Relaxed surfaces of RbN8Hf5Zr2 (P-6m2)

Miller indices refer to the conventional cell with roughly a = 3.2 Å, c = 22.5 Å. A slab's termination, or an adsorbate's site, needn't be the most stable one. Unless it was free, the lattice is the bulk crystal's, which may come from another functional.

A (0001) slab (10 Hf, 16 N, 2 Rb and 4 Zr atoms), relaxed in r2SCAN:
32
Lattice="3.213 0 0 0 5.5651 0 0 0 38.708" pbc="T T F"
Rb 1.607 0.857 8.115
N 0 1.836 10.235
N 1.607 4.668 10.282
Hf 1.607 2.8 11.161
Hf 0 5.561 11.246
N 1.607 0.943 12.674
N 0 3.705 12.655
Zr 0 1.86 14.023
Zr 1.607 4.64 14.033
N 1.607 0.932 15.48
N 0 3.713 15.476
Hf 0 0.004 16.679
Hf 1.607 2.787 16.677
N 0 1.86 17.963
N 1.607 4.642 17.963
Hf 1.607 0.932 19.354
Hf 0 3.715 19.354
N 0 1.859 20.745
N 1.607 4.642 20.745
Hf 0 0.004 22.031
Hf 1.607 2.786 22.029
N 1.607 0.931 23.232
N 0 3.715 23.228
Zr 0 1.857 24.675
Zr 1.607 4.643 24.685
N 0 3.725 26.034
N 1.607 0.922 26.053
Hf 0 0.017 27.547
Hf 1.607 2.779 27.462
N 0 1.886 28.426
N 1.607 4.618 28.473
Rb 0 3.639 30.593

A (10-12) slab (20 Hf, 32 N, 4 Rb and 8 Zr atoms), relaxed in r2SCAN with the first 27 atoms held:
64
Lattice="3.213 0 0 0 23.4771 0 0 0 28.8911" pbc="T T F"
Zr 1.607 4.37 12.113
N 1.607 13.745 12.491
N 0 2.807 12.686
N 0 19.054 12.831
N 1.607 8.186 13.044
Hf 0 12.356 13.106
N 1.607 16.493 13.161
Hf 1.607 1.207 13.25
N 0 5.555 13.357
N 1.607 10.894 13.704
N 0 0.026 13.917
Hf 0 9.32 14.275
Rb 1.607 21.059 14.275
Hf 0 17.653 14.399
Hf 1.607 6.504 14.543
Zr 1.607 14.71 14.636
Zr 0 3.71 14.816
N 0 13.085 15.194
N 1.607 2.147 15.389
N 1.607 18.394 15.535
N 0 7.526 15.747
Hf 1.607 11.696 15.81
N 0 15.833 15.864
Hf 0 0.548 15.954
N 1.607 4.895 16.06
N 0 10.234 16.408
N 1.607 22.844 16.62
N 0 6.708 8.3
Hf 1.607 7.675 9.175
Zr 1.607 15.954 9.442
Zr 0 5 9.504
N 0 14.391 9.767
N 1.607 3.497 9.87
N 0 8.808 10.389
Hf 1.607 13.055 10.507
N 0 17.15 10.478
Hf 0 2.104 10.693
N 1.607 6.21 10.659
N 0 11.578 11.013
N 1.607 0.804 11.113
Rb 0 21.965 11.08
Hf 1.607 9.999 11.523
Hf 1.607 18.098 11.78
Hf 0 7.211 11.895
Zr 0 15.337 11.954
Hf 1.607 8.661 16.911
Hf 1.607 17.061 17.179
Rb 0 20.368 17.204
Hf 0 5.832 17.294
Zr 0 14.128 17.434
Zr 1.607 2.929 17.457
N 1.607 12.371 17.894
N 0 1.623 17.998
N 0 17.786 18.265
N 1.607 6.896 18.44
Hf 0 10.954 18.388
N 1.607 15.187 18.419
Hf 1.607 23.294 18.667
N 1.607 9.605 19.13
N 0 22.285 19.331
Hf 0 8.087 19.402
Hf 0 16.467 19.887
Rb 1.607 19.883 20.591
N 1.607 17.049 20.868

A (10-12) slab (30 Hf, 48 N, 6 Rb and 12 Zr atoms), relaxed in r2SCAN with the first 27 atoms held:
96
Lattice="3.213 0 0 0 23.4771 0 0 0 34.2977" pbc="T T F"
Zr 0 3.71 14.816
N 0 13.085 15.194
N 1.607 2.147 15.389
N 1.607 18.394 15.535
N 0 7.526 15.747
Hf 1.607 11.696 15.81
N 0 15.833 15.864
Hf 0 0.548 15.954
N 1.607 4.895 16.06
N 0 10.234 16.408
N 1.607 22.844 16.62
Hf 1.607 8.66 16.979
Rb 0 20.399 16.979
Hf 1.607 16.993 17.102
Hf 0 5.845 17.246
Zr 0 14.05 17.339
Zr 1.607 3.051 17.519
N 1.607 12.426 17.897
N 0 1.488 18.093
N 0 17.735 18.238
N 1.607 6.867 18.45
Hf 0 11.037 18.513
N 1.607 15.173 18.568
Hf 1.607 23.365 18.657
N 0 4.236 18.763
N 1.607 9.575 19.111
N 0 22.184 19.324
N 0 6.71 8.32
Hf 1.607 7.681 9.195
Zr 1.607 15.871 9.423
Zr 0 5.019 9.541
N 0 14.321 9.774
N 1.607 3.526 9.896
N 0 8.802 10.406
N 0 17.072 10.42
Hf 1.607 13.002 10.531
Hf 0 2.119 10.698
N 1.607 6.229 10.684
N 0 11.542 11.043
Rb 0 22.003 10.96
N 1.607 0.816 11.094
Hf 1.607 9.976 11.538
Hf 1.607 18.039 11.725
Hf 0 7.206 11.928
Zr 0 15.301 11.959
Zr 1.607 4.422 12.163
N 1.607 13.704 12.496
N 0 2.791 12.667
N 0 19.01 12.683
N 1.607 8.193 13.061
Hf 0 12.3 13.161
N 1.607 16.519 13.154
Hf 1.607 1.198 13.265
N 0 5.558 13.407
N 1.607 10.883 13.708
N 0 0.015 13.862
Rb 1.607 21.063 14.083
Hf 0 9.32 14.282
Hf 0 17.655 14.428
Hf 1.607 6.527 14.594
Zr 1.607 14.698 14.646
Hf 0 8.006 19.657
Hf 0 16.333 19.842
Rb 1.607 19.671 19.792
Hf 1.607 5.153 19.943
Zr 1.607 13.404 20.046
Zr 0 2.416 20.209
N 0 11.802 20.613
N 1.607 0.8 20.823
N 1.607 17.074 20.946
N 0 6.169 21.141
Hf 1.607 10.456 21.163
N 0 14.501 21.299
N 1.607 3.562 21.45
Hf 0 22.635 21.372
N 0 8.94 21.76
N 1.607 21.509 22.106
Hf 1.607 7.344 22.287
Hf 1.607 15.743 22.598
Hf 0 4.514 22.666
Rb 0 19.041 22.71
Zr 1.607 1.584 22.846
Zr 0 12.827 22.869
N 1.607 11.068 23.283
N 0 0.297 23.421
Hf 0 9.644 23.735
N 0 16.468 23.685
N 1.607 5.577 23.825
N 1.607 13.878 23.857
Hf 1.607 21.993 24.136
N 1.607 8.29 24.492
Hf 0 6.779 24.77
N 0 20.991 24.814
Hf 0 15.173 25.319
Rb 1.607 18.595 26.099
N 1.607 15.765 26.297

A (10-11) slab (20 Hf, 32 N, 4 Rb and 8 Zr atoms), relaxed in r2SCAN with the first 28 atoms held:
64
Lattice="3.213 0 0 1.6065 22.9771 0 0 0 28.6966" pbc="T T F"
Zr 3.213 16.153 12.001
Hf 3.213 2.581 12.214
Hf 1.607 10.758 12.277
N 3.213 19.918 12.46
N 1.607 14.606 12.747
Hf 3.213 7.994 12.874
N 1.607 1.487 13.015
N 1.607 17.413 13.089
Zr 1.607 5.251 13.474
Hf 3.213 13.299 13.522
Rb 1.607 22.079 13.658
N 1.607 9.15 13.95
N 3.213 3.767 14.227
Hf 3.213 18.711 14.182
N 1.607 11.917 14.287
N 3.213 6.574 14.57
Zr 1.607 15.816 14.763
Hf 1.607 2.244 14.976
Hf 3.213 10.421 15.039
N 1.607 19.581 15.222
N 3.213 14.269 15.509
Hf 1.607 7.657 15.636
N 3.213 1.15 15.777
N 3.213 17.076 15.851
Zr 3.213 4.914 16.236
Hf 1.607 12.962 16.284
Rb 3.213 21.742 16.42
N 3.213 8.814 16.712
Zr 1.607 6.017 8.155
N 3.213 4.537 8.669
N 3.213 7.344 9.036
Zr 1.607 16.449 9.448
Hf 1.607 3.193 9.55
N 3.213 14.932 9.965
N 3.213 1.948 10.127
Hf 1.607 8.315 10.202
N 3.213 17.765 10.334
Rb 3.213 22.625 10.364
Zr 3.213 5.654 10.733
Hf 1.607 13.689 10.865
N 3.213 9.48 11.222
N 1.607 4.094 11.429
Hf 1.607 18.852 11.525
N 3.213 12.287 11.552
N 1.607 6.944 11.785
N 1.607 3.508 16.819
Hf 1.607 18.468 17.015
N 3.213 11.591 17.052
N 1.607 6.312 17.342
Zr 3.213 15.579 17.605
Hf 3.213 1.845 17.733
Hf 1.607 10.102 17.743
N 3.213 19.321 17.997
Hf 3.213 7.448 18.313
N 1.607 13.885 18.275
N 1.607 0.897 18.496
N 1.607 16.746 18.457
Hf 3.213 12.547 18.934
N 1.607 8.473 19.469
N 1.607 11.269 19.809
Hf 3.213 18.192 19.763
Rb 1.607 21.684 19.929
Hf 3.213 9.795 20.286
N 1.607 18.866 20.675

A (10-10) slab (20 Hf, 32 N, 4 Rb and 8 Zr atoms), relaxed in r2SCAN with the first 32 atoms held:
64
Lattice="3.213 0 0 0 22.808 0 0 0 27.9578" pbc="T T F"
Rb 1.607 0 11.66
N 1.607 4.7 11.66
N 1.607 7.528 11.66
Hf 1.607 11.404 11.66
N 1.607 15.28 11.66
N 1.607 18.108 11.66
Hf 0 3.279 12.588
Hf 0 8.732 12.588
Hf 0 14.076 12.588
Hf 0 19.529 12.588
N 1.607 2.29 13.515
Zr 1.607 6.082 13.515
N 1.607 10.01 13.515
N 1.607 12.798 13.515
Zr 1.607 16.726 13.515
N 1.607 20.518 13.515
Rb 0 0 14.443
N 0 4.7 14.443
N 0 7.528 14.443
Hf 0 11.404 14.443
N 0 15.28 14.443
N 0 18.108 14.443
Hf 1.607 3.279 15.37
Hf 1.607 8.732 15.37
Hf 1.607 14.076 15.37
Hf 1.607 19.529 15.37
N 0 2.29 16.298
Zr 0 6.082 16.298
N 0 10.01 16.298
N 0 12.798 16.298
Zr 0 16.726 16.298
N 0 20.518 16.298
Zr 1.607 6.167 8.166
Zr 1.607 16.641 8.166
N 0 4.773 8.849
N 0 18.035 8.849
N 0 7.6 8.86
N 0 15.208 8.86
Hf 1.607 3.513 9.907
Hf 1.607 8.703 9.912
Hf 1.607 14.105 9.912
Hf 1.607 19.295 9.907
N 0 2.411 10.641
N 0 20.397 10.641
Zr 0 6.138 10.76
N 0 9.998 10.766
N 0 12.81 10.766
Zr 0 16.67 10.76
N 1.607 4.745 17.062
N 1.607 18.063 17.062
N 1.607 7.595 17.224
Hf 1.607 11.404 17.164
N 1.607 15.213 17.224
Rb 1.607 0 17.333
Hf 0 8.84 18.049
Hf 0 13.968 18.049
Hf 0 3.193 18.16
Hf 0 19.615 18.16
N 1.607 2.306 19.019
N 1.607 20.502 19.019
N 1.607 9.995 19.079
N 1.607 12.813 19.079
Hf 0 11.404 19.729
Rb 0 0 20.385

A (10-13) slab (20 Hf, 32 N, 4 Rb and 8 Zr atoms), relaxed in r2SCAN with the first 29 atoms held:
64
Lattice="3.213 0 0 1.6065 24.2876 0 0 0 27.6556" pbc="T T F"
N 1.607 9.786 11.826
N 1.607 15.411 11.909
N 3.213 17.993 11.866
Zr 3.213 2.524 12.131
Hf 1.607 5.331 12.171
Hf 3.213 8.159 12.218
N 1.607 0.907 12.527
Hf 1.607 23.542 12.91
Zr 1.607 13.475 13.176
Hf 3.213 16.426 13.268
N 3.213 22.294 13.441
N 1.607 3.563 13.499
N 3.213 6.213 13.481
Rb 1.607 19.825 13.525
N 3.213 11.798 13.55
Hf 1.607 10.349 14.007
N 3.213 8.83 14.439
N 3.213 14.455 14.522
N 1.607 17.037 14.48
Zr 1.607 1.567 14.744
Hf 3.213 4.374 14.784
Hf 1.607 7.203 14.831
N 1.607 24.238 15.14
Hf 3.213 22.585 15.523
Zr 3.213 12.519 15.789
Hf 1.607 15.47 15.881
N 3.213 2.607 16.112
N 1.607 5.256 16.094
N 1.607 21.337 16.054
Zr 1.607 15.24 8.174
N 3.213 13.65 8.321
N 1.607 5.262 8.553
Hf 1.607 12.204 8.901
N 3.213 10.687 9.205
N 3.213 16.337 9.306
Hf 3.213 6.232 9.425
Zr 1.607 3.49 9.606
Hf 1.607 9.12 9.721
N 3.213 1.92 9.825
Rb 3.213 21.095 10.45
Hf 1.607 0.445 10.467
Zr 3.213 14.374 10.585
Hf 1.607 17.148 10.713
N 1.607 23.382 10.742
N 3.213 4.529 10.873
N 1.607 7.159 10.914
N 1.607 12.713 10.927
Hf 3.213 11.239 11.442
N 1.607 10.731 16.149
Rb 3.213 18.774 16.357
Hf 3.213 9.279 16.489
N 1.607 13.464 16.901
N 1.607 7.853 17.135
N 3.213 16.065 17.077
Zr 3.213 0.514 17.284
Hf 3.213 6.273 17.312
Hf 1.607 3.555 17.556
N 3.213 23.473 17.675
Hf 1.607 21.552 18.137
N 3.213 4.564 18.403
Hf 3.213 14.545 18.499
N 3.213 20.481 18.67
N 1.607 14.996 19.554
Rb 1.607 17.82 19.587
